Relaxed structures: Fm-3m K2PdCl6(111) on P63mc ZnO(0001)A

1 cell of K2PdCl6(111) on 4 of ZnO(0001)A, with [01-1] along [11-20]; the film is strained by −5.0% and −5.0% in the plane and +4.0% along its normal. The learned potential PET-MAD placed the film on the substrate, for up to three pairs of terminations. DFT then relaxed up to 6 Å on each side of the interface, with the rest of the substrate held and the rest of the film rigid, and the same atoms of each slab alone.

The interface (24 Cl, 8 K, 36 O, 4 Pd and 36 Zn atoms), relaxed in r2SCAN+rVV10:
108
Lattice="6.4641 0 0 -3.232 5.5981 0 0 0 60.48" pbc="T T F"
Zn -1.612 2.805 7.883
O 4.848 1.049 8.716
O -0.094 3.686 8.718
O 3.323 3.683 8.72
O 1.618 0.936 8.799
Zn 1.617 4.669 9.121
Zn 0.112 1.801 9.492
Zn 3.119 1.805 9.49
Zn -1.618 4.797 9.495
O 1.617 4.664 11.195
O -0.005 1.868 11.436
O 3.227 1.868 11.438
O -1.617 4.663 11.438
Zn 1.614 0.933 12.029
Zn 4.846 0.889 11.985
Zn 0.038 3.752 11.987
Zn 3.193 3.752 11.987
O 1.616 0.933 13.972
O 4.848 0.933 13.972
O 0 3.732 13.972
O 3.232 3.732 13.972
Zn 0 1.866 14.597
Zn 3.232 1.866 14.597
Zn -1.616 4.665 14.597
Zn 1.616 4.665 14.597
O 0 1.866 16.573
O 3.232 1.866 16.573
O -1.616 4.665 16.573
O 1.616 4.665 16.573
Zn 1.616 0.933 17.198
Zn 4.848 0.933 17.198
Zn 0 3.732 17.198
Zn 3.232 3.732 17.198
O 1.616 0.933 19.174
O 4.848 0.933 19.174
O 0 3.732 19.174
O 3.232 3.732 19.174
Zn 0 1.866 19.799
Zn 3.232 1.866 19.799
Zn -1.616 4.665 19.799
Zn 1.616 4.665 19.799
O 0 1.866 21.775
O 3.232 1.866 21.775
O -1.616 4.665 21.775
O 1.616 4.665 21.775
Zn 1.616 0.933 22.4
Zn 4.848 0.933 22.4
Zn 0 3.732 22.4
Zn 3.232 3.732 22.4
O 1.616 0.933 24.376
O 4.848 0.933 24.376
O 0 3.732 24.376
O 3.232 3.732 24.376
Zn 0 1.866 25.001
Zn 3.232 1.866 25.001
Zn -1.616 4.665 25.001
Zn 1.616 4.665 25.001
O 1.616 4.664 26.948
O -0.01 1.87 26.971
O 3.243 1.872 26.97
O -1.617 4.65 26.97
Zn 1.618 0.93 27.519
Zn 4.848 0.899 27.644
Zn 0.029 3.748 27.644
Zn 3.203 3.747 27.649
O 1.619 0.928 29.523
O 4.846 0.949 29.583
O -0.016 3.72 29.583
O 3.248 3.72 29.588
Zn -0.01 1.868 29.985
Zn 3.245 1.871 29.999
Zn -1.615 4.646 29.999
K 1.616 4.661 31.494
Cl -0.033 1.869 32.431
Cl 3.251 1.878 32.464
Cl -1.608 4.631 32.463
Pd 1.593 0.937 33.824
Cl 3.174 0.029 35.236
Cl 6.429 0.016 35.173
Cl 1.567 2.807 35.173
K 4.807 2.812 35.442
K 1.591 0.933 38.109
Cl 4.82 0.946 38.202
Cl -0.039 3.721 38.188
Cl 3.221 3.723 38.197
Pd 4.826 2.8 39.578
Cl -0.035 1.866 40.953
Cl 3.225 1.879 40.966
Cl -1.631 4.656 40.956
K 1.592 4.664 41.046
K 4.823 2.799 43.883
Cl 1.588 2.812 43.976
Cl -0.011 5.589 43.971
Cl 3.193 5.587 43.962
Pd 1.594 4.666 45.351
Cl 4.833 0.924 46.729
Cl -0.007 3.745 46.74
Cl 3.197 3.732 46.726
K 1.592 0.932 46.819
K 1.596 4.666 49.635
Cl -0.002 1.859 49.77
Cl 3.196 1.851 49.752
Cl -1.641 4.682 49.769
Pd 1.602 0.935 51.162
K 4.833 2.805 52.389
Cl 3.217 0.001 52.524
Cl 6.454 0.01 52.539
Cl 1.611 2.8 52.526

The strained slab of Fm-3m K2PdCl6(111) alone (24 Cl, 8 K and 4 Pd atoms), relaxed in r2SCAN+rVV10:
36
Lattice="6.4641 0 0 -3.232 5.5981 0 0 0 33.6" pbc="T T F"
Cl -1.632 4.796 6.679
Cl -0.013 1.979 6.886
Cl 3.229 1.973 6.91
K 1.598 4.729 6.938
Pd 1.597 0.955 8.183
Cl -0.047 5.54 9.535
Cl 3.22 5.549 9.517
Cl 1.592 2.714 9.69
K 4.823 2.76 9.718
K 1.593 0.927 12.509
Cl 4.822 0.94 12.602
Cl -0.038 3.715 12.588
Cl 3.222 3.717 12.597
Pd 4.827 2.794 13.978
Cl -0.033 1.86 15.353
Cl 3.226 1.873 15.367
Cl -1.629 4.65 15.356
K 1.594 4.658 15.446
K 4.825 2.793 18.283
Cl 1.59 2.806 18.376
Cl -0.01 5.583 18.371
Cl 3.194 5.582 18.362
Pd 1.595 4.66 19.752
Cl 4.835 0.918 21.129
Cl -0.006 3.739 21.14
Cl 3.199 3.726 21.126
K 1.594 0.926 21.219
K 1.597 4.66 24.035
Cl 3.197 1.845 24.152
Cl -0.001 1.853 24.171
Cl -1.64 4.676 24.169
Pd 1.603 0.929 25.562
K 4.835 2.799 26.79
Cl 6.456 0.004 26.939
Cl 1.613 2.794 26.926
Cl -0.013 5.593 26.924

The interface (24 Cl, 8 K, 36 O, 4 Pd and 36 Zn atoms), relaxed in r2SCAN+rVV10:
108
Lattice="6.4641 0 0 -3.232 5.5981 0 0 0 57.6" pbc="T T F"
O 1.612 0.902 6.547
O -0.032 3.749 6.552
O 3.259 3.75 6.55
Zn 0.236 2.005 7.128
Zn 2.99 2.005 7.125
Zn 1.613 4.393 7.118
Zn -1.618 4.667 7.056
O -0.012 1.861 9.068
O 3.242 1.861 9.064
O -1.617 4.666 9.105
O 1.615 4.678 9.061
Zn 1.615 0.912 9.704
Zn 4.846 0.931 9.707
Zn -0.019 3.743 9.703
Zn 3.249 3.742 9.702
O 1.616 0.933 11.674
O 4.848 0.933 11.674
O 0 3.732 11.674
O 3.232 3.732 11.674
Zn 0 1.866 12.299
Zn 3.232 1.866 12.299
Zn -1.616 4.665 12.299
Zn 1.616 4.665 12.299
O 0 1.866 14.275
O 3.232 1.866 14.275
O -1.616 4.665 14.275
O 1.616 4.665 14.275
Zn 1.616 0.933 14.9
Zn 4.848 0.933 14.9
Zn 0 3.732 14.9
Zn 3.232 3.732 14.9
O 1.616 0.933 16.875
O 4.848 0.933 16.875
O 0 3.732 16.875
O 3.232 3.732 16.875
Zn 0 1.866 17.501
Zn 3.232 1.866 17.501
Zn -1.616 4.665 17.501
Zn 1.616 4.665 17.501
O 0 1.866 19.476
O 3.232 1.866 19.476
O -1.616 4.665 19.476
O 1.616 4.665 19.476
Zn 1.616 0.933 20.102
Zn 4.848 0.933 20.102
Zn 0 3.732 20.102
Zn 3.232 3.732 20.102
O 1.616 0.933 22.077
O 4.848 0.933 22.077
O 0 3.732 22.077
O 3.232 3.732 22.077
Zn 0 1.866 22.703
Zn 3.232 1.866 22.703
Zn -1.616 4.665 22.703
Zn 1.616 4.665 22.703
O -1.614 4.665 24.647
O -0.044 1.841 24.679
O 3.278 1.841 24.679
O 1.617 4.718 24.679
Zn 1.617 0.958 25.229
Zn 0.023 3.72 25.232
Zn 3.212 3.721 25.229
Zn 4.849 0.934 25.526
O 1.617 0.902 27.175
O -0.023 3.749 27.18
O 3.261 3.751 27.176
Zn -1.613 4.666 27.501
O 4.85 0.936 27.581
Zn 3.116 1.936 28.047
Zn 0.122 1.935 28.056
Zn 1.62 4.53 28.059
O 1.622 2.798 29.013
Cl -3.221 5.594 30.743
Cl -1.591 2.783 30.821
Cl 0.032 5.584 30.8
K 1.665 2.757 31.392
Pd 4.889 0.903 32.197
Cl 0.006 1.793 33.669
Cl 3.335 1.792 33.692
Cl 1.674 4.679 33.658
K -1.56 4.621 33.852
Cl 1.669 0.882 36.642
K 4.902 0.898 36.554
Cl 0.038 3.705 36.633
Cl 3.296 3.706 36.647
Pd -1.56 4.629 38.023
Cl -1.567 2.773 39.397
Cl -3.158 5.555 39.411
Cl 0.051 5.55 39.4
K 1.67 2.763 39.49
K -1.562 4.63 42.327
Cl 0.064 1.84 42.421
Cl 3.27 1.839 42.407
Cl 1.669 4.614 42.415
Pd 1.672 2.763 43.796
Cl 1.665 0.907 45.171
Cl 0.074 3.689 45.185
Cl 3.283 3.684 45.174
K 4.902 0.897 45.264
K 1.673 2.761 48.08
Cl -1.557 2.741 48.215
Cl -3.197 5.566 48.197
Cl 0.068 5.572 48.214
Pd 4.909 0.89 49.607
K -1.552 4.625 50.834
Cl 0.065 1.815 50.971
Cl 3.302 1.824 50.984
Cl 1.676 4.622 50.968
